Relaxed crystal structures

CuZnSeBr (P3m1), relaxed in r2SCAN:
{"group": "P3m1", "cell": {"a": 4, "c": 19.751}, "sites": [["Cu", "1a", 0, 0, 0], ["Br", "1a", 0, 0, 0.1209], ["Cu", "1b", "1/3", "2/3", 0.167], ["Br", "1b", "1/3", "2/3", 0.2877], ["Cu", "1c", "2/3", "1/3", 0.3385], ["Se", "1c", "2/3", "1/3", 0.4565], ["Zn", "1a", 0, 0, 0.4938], ["Se", "1a", 0, 0, 0.6228], ["Zn", "1b", "1/3", "2/3", 0.6603], ["Se", "1b", "1/3", "2/3", 0.7893], ["Zn", "1c", "2/3", "1/3", 0.8249], ["Br", "1c", "2/3", "1/3", 0.9547]]}

Cu2SeI (P-3m1), relaxed in r2SCAN:
{"group": "P-3m1", "cell": {"a": 4.067, "c": 13.109}, "sites": [["Se", "2c", 0, 0, 0.0966], ["Cu", "2d", "1/3", "2/3", 0.1189], ["I", "2d", "1/3", "2/3", 0.3519], ["Cu", "2d", "1/3", "2/3", 0.5509]]}
